Relaxed structures from a DFT study of Rh on W's site at the top of the slip by 1/2[11-1] on (112) in W (Im-3m)

They can include metastable forms and reference structures, such as a clean host or a free molecule. Learned potentials proposed many of the starting structures, and made any amorphous part.

A guest at one site (RhW101), relaxed in r2SCAN with the slip held:
102
Lattice="0 -8.9631 0 8.2331 4.4815 0 0.6495 -2.2408 22.1807" pbc="T T T"
W 3.659 -6.721 0.55
W 3.66 -2.242 0.55
W 0.916 -6.722 0.551
W 0.916 -2.241 0.55
W 6.402 -2.24 0.551
W 6.403 2.24 0.551
W 1.829 -4.481 1.845
W 4.574 -4.481 1.847
W 7.319 -4.482 1.847
W 1.829 -0.001 1.844
W 4.572 0 1.845
W 7.32 0 1.845
W 2.744 -6.722 3.143
W 2.743 -2.241 3.142
W 5.49 -2.24 3.141
W 8.233 -2.242 3.141
W 5.49 2.24 3.141
W 8.232 2.241 3.14
W 0.914 -8.963 4.442
W 0.913 -4.481 4.439
W 3.658 -4.482 4.435
W 6.405 -4.481 4.444
W 3.662 -0.001 4.426
W 6.402 0 4.435
W 1.83 -6.726 5.737
W 4.572 -6.724 5.734
W 1.83 -2.238 5.737
W 4.571 -2.239 5.734
W 7.32 -2.243 5.734
W 7.32 2.244 5.734
W 2.744 -4.482 7.019
W 5.481 -4.481 7.012
W 8.246 -4.481 7.027
W 2.746 0 7.008
W 5.483 0 7.018
W 8.233 -0.001 7.008
W 0.917 -6.708 8.321
W 3.649 -6.74 8.322
W 0.919 -2.253 8.32
W 3.648 -2.223 8.323
W 6.411 -2.241 8.308
W 6.411 2.238 8.306
Rh 1.859 -8.959 9.503
W 1.847 -4.482 9.6
W 4.58 -4.482 9.596
W 7.266 -4.485 9.603
W 4.602 0 9.608
W 7.29 0 9.599
W 1.549 -6.765 11.061
W 4.308 -6.689 11.109
W 4.31 -2.275 11.109
W 7.068 -2.251 11.096
W 1.549 -2.196 11.059
W 7.069 2.249 11.096
W 2.488 -8.963 12.331
W 2.468 -4.482 12.382
W 5.224 -4.482 12.387
W 7.965 -4.481 12.402
W 5.215 -0.001 12.365
W 7.981 0.001 12.374
W 0.654 -6.727 13.667
W 3.389 -6.726 13.672
W 6.139 -6.728 13.684
W 0.654 -2.236 13.666
W 3.39 -2.237 13.671
W 6.138 -2.236 13.684
W 4.302 0 14.95
W 1.567 -8.963 14.954
W 1.565 -4.481 14.956
W 4.31 -4.482 14.965
W 7.054 -4.482 14.964
W 7.054 0 14.954
W 2.478 -6.722 16.251
W 5.223 -6.722 16.253
W 2.478 -2.241 16.25
W 5.223 -2.241 16.253
W 7.969 -2.24 16.257
W 7.969 2.24 16.257
W 0.65 -8.963 17.547
W 3.395 -8.963 17.546
W 0.649 -4.481 17.547
W 3.393 -4.481 17.549
W 6.138 0 17.547
W 6.138 -4.481 17.553
W 1.565 -6.723 18.844
W 4.308 -6.722 18.844
W 7.053 -6.722 18.844
W 1.564 -2.24 18.845
W 4.308 -2.24 18.844
W 7.053 -2.241 18.844
W 2.478 -8.962 20.139
W 2.478 -4.481 20.14
W 5.223 -4.482 20.141
W 7.969 -4.482 20.141
W 5.223 0 20.14
W 7.969 0 20.139
W 0.648 -6.722 21.435
W 3.395 -6.723 21.436
W 6.139 -6.723 21.436
W 0.649 -2.241 21.436
W 3.393 -2.24 21.437
W 6.139 -2.24 21.436

A guest at one site (RhW101), relaxed in r2SCAN with the slip held:
102
Lattice="0 -8.9631 0 8.2331 4.4815 0 0.6495 -2.2408 22.1807" pbc="T T T"
W 0.916 -6.722 0.55
W 0.914 -2.241 0.549
W 6.405 2.241 0.55
W 3.658 -6.723 0.55
W 3.659 -2.24 0.551
W 6.404 -2.241 0.551
W 1.829 -4.481 1.846
W 4.575 -4.483 1.843
W 7.319 -4.482 1.844
W 1.828 -0.001 1.846
W 4.575 0.001 1.844
W 7.318 0 1.845
W 2.745 -6.722 3.138
W 2.744 -2.241 3.14
W 5.493 -2.24 3.145
W 8.231 -2.241 3.141
W 5.487 2.241 3.139
W 8.233 2.241 3.141
W 0.915 -8.96 4.438
W 0.915 -4.484 4.439
W 3.66 -4.48 4.433
W 6.403 -4.48 4.436
W 3.66 -0.002 4.434
W 6.403 -0.002 4.437
W 1.831 -6.722 5.708
W 4.569 -6.722 5.733
W 1.827 -2.241 5.733
W 4.566 -2.241 5.73
W 7.339 -2.241 5.745
W 7.312 2.24 5.722
W 2.738 -4.504 7.014
W 5.498 -4.476 7.004
W 8.232 -4.497 7.014
W 2.737 0.023 7.015
W 5.497 -0.005 7.005
W 8.231 0.015 7.016
Rh 0.922 -6.724 8.276
W 3.678 -6.721 8.311
W 0.916 -2.241 8.309
W 3.655 -2.241 8.303
W 6.385 -2.24 8.305
W 6.399 2.241 8.323
W 1.859 -8.985 9.603
W 1.86 -4.463 9.603
W 4.545 -4.465 9.594
W 7.322 -4.442 9.564
W 4.542 -0.013 9.593
W 7.316 -0.039 9.566
W 1.579 -6.724 11.045
W 4.295 -6.721 11.09
W 1.551 -2.242 11.11
W 4.317 -2.239 11.102
W 7.029 -2.241 11.118
W 7.081 2.24 11.072
W 2.478 -8.956 12.372
W 2.477 -4.49 12.368
W 5.226 -4.487 12.388
W 7.967 -4.48 12.378
W 5.225 0.007 12.388
W 7.967 -0.002 12.379
W 0.652 -6.723 13.666
W 3.391 -6.722 13.676
W 6.14 -6.722 13.674
W 0.649 -2.241 13.684
W 3.393 -2.241 13.684
W 6.137 -2.24 13.688
W 1.563 -8.96 14.959
W 1.563 -4.484 14.96
W 4.308 -4.482 14.961
W 7.055 -4.481 14.962
W 4.309 0.001 14.96
W 7.054 -0.001 14.963
W 2.479 -6.722 16.253
W 5.224 -6.722 16.255
W 2.479 -2.24 16.256
W 5.224 -2.242 16.257
W 7.968 -2.241 16.255
W 7.966 2.241 16.256
W 0.65 -4.482 17.55
W 0.65 -8.963 17.55
W 3.394 -8.962 17.551
W 3.394 -4.482 17.552
W 6.137 -4.482 17.55
W 6.138 0 17.551
W 1.564 -6.722 18.846
W 4.307 -6.722 18.846
W 7.054 -6.723 18.846
W 1.564 -2.241 18.845
W 4.309 -2.241 18.847
W 7.053 -2.241 18.846
W 2.478 -8.963 20.142
W 2.479 -4.482 20.142
W 5.224 -4.482 20.141
W 7.968 -4.481 20.141
W 5.224 0 20.142
W 7.968 0.001 20.141
W 0.649 -6.722 21.436
W 3.395 -6.722 21.435
W 6.138 -6.723 21.437
W 0.65 -2.241 21.436
W 3.395 -2.241 21.434
W 6.137 -2.24 21.437

A guest at one site (RhW101), relaxed in r2SCAN with the slip held:
102
Lattice="0 -8.9631 0 8.2331 4.4815 0 0.6495 -2.2408 22.1807" pbc="T T T"
W 0.915 -6.722 0.55
W 6.405 2.24 0.549
W 3.658 -6.721 0.55
W 0.915 -2.24 0.55
W 3.658 -2.242 0.55
W 6.405 -2.241 0.55
W 1.828 -4.482 1.844
W 4.573 -4.482 1.843
W 1.828 0 1.844
W 4.576 0 1.839
W 7.316 0 1.842
W 7.323 -4.481 1.852
W 2.745 -6.725 3.141
W 2.745 -2.238 3.141
W 5.489 -2.242 3.136
W 8.231 -2.243 3.14
W 5.489 2.242 3.137
W 8.232 2.243 3.14
W 0.907 -4.481 4.424
W 3.659 -4.482 4.429
W 6.39 -4.482 4.44
W 3.664 0 4.412
W 6.4 0 4.434
W 0.935 -8.963 4.458
W 1.831 -6.703 5.72
W 4.563 -6.748 5.736
W 1.831 -2.259 5.721
W 4.564 -2.216 5.735
W 7.327 -2.248 5.725
W 7.327 2.247 5.725
W 2.751 -4.482 6.999
W 5.481 -4.482 7.009
W 8.212 -4.481 7.003
Rh 2.731 0.003 7.019
W 5.515 -0.002 7.001
W 8.243 0 7.012
W 0.928 -6.744 8.282
W 3.661 -6.71 8.313
W 3.66 -2.253 8.31
W 0.928 -2.219 8.283
W 6.389 -2.24 8.305
W 6.389 2.24 8.304
W 1.821 -8.962 9.609
W 1.846 -4.481 9.585
W 4.557 -4.482 9.602
W 7.341 -4.481 9.588
W 4.545 -0.001 9.557
W 7.334 0 9.583
W 1.556 -6.736 11.089
W 4.317 -6.733 11.088
W 1.557 -2.226 11.09
W 4.321 -2.232 11.087
W 7.051 -2.239 11.098
W 7.05 2.239 11.096
W 2.48 -8.964 12.387
W 2.483 -4.482 12.37
W 5.224 -4.481 12.391
W 7.969 -4.481 12.384
W 5.219 0 12.378
W 7.965 0.001 12.379
W 0.65 -6.721 13.683
W 3.393 -6.722 13.681
W 6.138 -6.722 13.682
W 0.65 -2.242 13.682
W 3.394 -2.241 13.68
W 6.139 -2.241 13.683
W 1.563 -8.963 14.964
W 1.565 -4.481 14.959
W 4.309 -4.481 14.962
W 7.054 -4.482 14.965
W 4.309 -0.001 14.963
W 7.052 0 14.962
W 2.48 -6.722 16.257
W 5.223 -6.722 16.258
W 2.479 -2.242 16.258
W 5.224 -2.241 16.257
W 7.968 -2.24 16.258
W 7.968 2.24 16.258
W 0.651 -8.963 17.552
W 3.394 -8.963 17.553
W 0.65 -4.482 17.551
W 3.394 -4.481 17.552
W 6.138 -4.482 17.553
W 6.138 0 17.553
W 1.565 -6.722 18.847
W 4.308 -6.723 18.848
W 7.054 -6.723 18.847
W 1.564 -2.24 18.847
W 4.308 -2.241 18.849
W 7.054 -2.241 18.847
W 2.479 -8.963 20.143
W 2.479 -4.482 20.142
W 5.224 -4.483 20.141
W 7.967 -4.48 20.143
W 5.224 0.001 20.141
W 7.967 0 20.144
W 0.651 -6.722 21.436
W 3.394 -6.722 21.435
W 6.138 -6.722 21.439
W 0.649 -2.242 21.437
W 3.395 -2.24 21.436
W 6.136 -2.241 21.438

A guest at one site (RhW101), relaxed in r2SCAN with the slip held:
102
Lattice="0 -8.9631 0 8.2331 4.4815 0 0.6495 -2.2408 22.1807" pbc="T T T"
Rh 0.916 -6.723 0.543
W 3.683 -6.723 0.547
W 0.914 -2.241 0.548
W 3.655 -2.241 0.546
W 6.379 -2.24 0.548
W 6.407 2.241 0.55
W 4.562 -4.485 1.84
W 7.332 -4.457 1.826
W 4.562 0.004 1.84
W 7.331 -0.025 1.825
W 1.829 -4.463 1.85
W 1.829 -0.019 1.851
W 2.725 -6.723 3.104
W 2.75 -2.241 3.14
W 5.494 -2.241 3.129
W 5.502 2.241 3.125
W 8.233 2.241 3.133
W 8.229 -2.24 3.155
W 0.915 -8.961 4.423
W 0.914 -4.484 4.423
W 3.66 -4.484 4.425
W 6.403 -4.483 4.426
W 3.66 0.002 4.424
W 6.403 0.001 4.426
W 1.832 -6.722 5.72
W 4.569 -6.722 5.71
W 1.829 -2.241 5.72
W 4.577 -2.241 5.72
W 7.318 -2.241 5.724
W 7.319 2.241 5.72
W 2.745 -4.482 6.999
W 5.488 -4.481 7
W 8.234 -4.482 7
W 2.745 0 6.999
W 5.487 0 7
W 8.234 0 7
W 0.918 -6.723 8.301
W 3.66 -6.722 8.298
W 0.914 -2.241 8.302
W 3.655 -2.241 8.299
W 6.404 -2.241 8.299
W 6.403 2.241 8.297
W 1.829 -8.963 9.589
W 1.829 -4.481 9.589
W 4.574 -4.48 9.587
W 7.319 -4.483 9.59
W 4.576 -0.003 9.587
W 7.317 0.001 9.588
W 1.561 -6.722 11.099
W 4.31 -6.721 11.095
W 1.564 -2.241 11.099
W 4.308 -2.242 11.096
W 7.053 -2.239 11.096
W 7.056 2.24 11.097
W 2.48 -8.963 12.389
W 2.479 -4.482 12.388
W 5.226 -4.482 12.386
W 7.968 -4.481 12.387
W 5.222 0 12.388
W 7.967 0 12.388
W 0.649 -6.722 13.688
W 3.395 -6.721 13.685
W 6.137 -6.723 13.688
W 0.65 -2.241 13.688
W 3.395 -2.242 13.685
W 6.137 -2.24 13.688
W 1.564 -8.963 14.967
W 1.565 -4.482 14.965
W 4.308 -4.482 14.97
W 7.052 -4.482 14.968
W 4.308 0 14.967
W 7.055 0 14.967
W 2.478 -6.722 16.263
W 5.224 -6.723 16.262
W 2.478 -2.241 16.263
W 5.225 -2.24 16.262
W 7.968 -2.241 16.263
W 7.968 2.241 16.263
W 0.646 -8.963 17.557
W 3.395 -8.963 17.551
W 0.649 -4.481 17.556
W 3.393 -4.482 17.556
W 6.144 -4.482 17.566
W 6.135 0 17.555
W 4.31 -2.242 18.85
W 1.565 -6.724 18.854
W 4.31 -6.721 18.85
W 7.051 -6.72 18.852
W 1.565 -2.239 18.854
W 7.051 -2.243 18.852
W 2.483 -8.963 20.12
W 2.479 -4.482 20.143
W 5.218 0 20.147
W 7.963 0 20.136
W 5.209 -4.481 20.152
W 7.988 -4.481 20.172
W 0.65 -6.703 21.427
W 3.381 -6.747 21.45
W 6.151 -6.72 21.436
W 0.65 -2.259 21.426
W 6.15 -2.244 21.435
W 3.38 -2.216 21.451

A guest at one site (RhW101), relaxed in r2SCAN with the slip held:
102
Lattice="0 -8.9631 0 8.2331 4.4815 0 0.6495 -2.2408 22.1807" pbc="T T T"
W 3.647 -6.719 0.546
W 3.646 -2.243 0.546
W 6.417 -2.216 0.533
W 6.418 2.215 0.532
W 0.914 -6.742 0.557
W 0.913 -2.222 0.557
W 1.81 -4.482 1.809
W 4.589 -4.482 1.83
W 7.318 -4.481 1.839
W 1.835 0 1.846
W 4.579 0 1.835
W 7.313 0 1.861
W 2.746 -6.719 3.131
W 2.746 -2.243 3.131
W 5.487 -2.243 3.132
W 8.233 -2.239 3.129
W 5.487 2.243 3.132
W 8.233 2.239 3.129
W 0.915 -8.963 4.426
W 0.917 -4.482 4.425
W 3.653 -4.481 4.416
W 6.405 -4.481 4.425
W 3.662 0 4.426
W 6.403 0 4.43
W 1.83 -6.722 5.72
W 4.573 -6.723 5.721
W 1.83 -2.241 5.72
W 4.573 -2.24 5.72
W 7.319 -2.241 5.72
W 7.319 2.241 5.72
W 2.745 -4.482 6.999
W 5.489 -4.482 6.998
W 8.233 -4.481 7.002
W 2.742 0 7.001
W 5.49 0 7
W 8.233 0 7.001
W 0.916 -6.723 8.3
W 3.659 -6.723 8.298
W 0.915 -2.24 8.299
W 3.659 -2.24 8.299
W 6.403 -2.242 8.301
W 6.403 2.242 8.303
W 1.831 -8.963 9.589
W 1.831 -4.482 9.589
W 4.572 -4.48 9.59
W 7.318 -4.481 9.59
W 4.572 -0.001 9.589
W 7.32 -0.001 9.588
W 1.563 -6.721 11.101
W 4.31 -6.721 11.1
W 1.565 -2.241 11.098
W 4.311 -2.242 11.099
W 7.051 -2.241 11.099
W 7.052 2.241 11.099
W 2.479 -8.964 12.386
W 2.48 -4.481 12.387
W 5.224 -4.482 12.39
W 7.968 -4.482 12.389
W 5.223 0.001 12.39
W 7.967 0.001 12.389
W 0.65 -6.722 13.688
W 3.392 -6.723 13.688
W 6.14 -6.722 13.688
W 0.65 -2.241 13.687
W 3.393 -2.241 13.69
W 6.138 -2.241 13.69
W 1.564 -8.964 14.968
W 1.563 -4.481 14.968
W 4.31 -4.482 14.968
W 7.053 -4.481 14.969
W 4.309 0.001 14.968
W 7.053 0 14.969
W 2.48 -6.722 16.259
W 5.22 -6.722 16.262
W 2.478 -2.241 16.263
W 5.229 -2.241 16.272
W 7.966 -2.241 16.263
W 7.968 2.241 16.262
W 0.65 -8.961 17.559
W 3.395 -8.965 17.557
W 0.65 -4.483 17.559
W 3.395 -4.48 17.557
W 6.137 -4.479 17.558
W 6.136 -0.003 17.558
W 1.569 -6.722 18.827
W 7.048 -6.722 18.842
W 1.565 -2.241 18.849
W 4.304 -6.723 18.853
W 4.294 -2.241 18.859
W 7.073 -2.241 18.879
W 5.236 -4.479 20.142
W 7.97 -4.501 20.131
W 5.236 -0.003 20.142
W 7.968 0.019 20.131
W 2.465 -8.938 20.156
W 2.465 -4.506 20.156
Rh 0.649 -6.722 21.434
W 3.418 -6.723 21.434
W 6.141 -6.722 21.437
W 0.649 -2.241 21.434
W 3.391 -2.241 21.432
W 6.114 -2.24 21.435
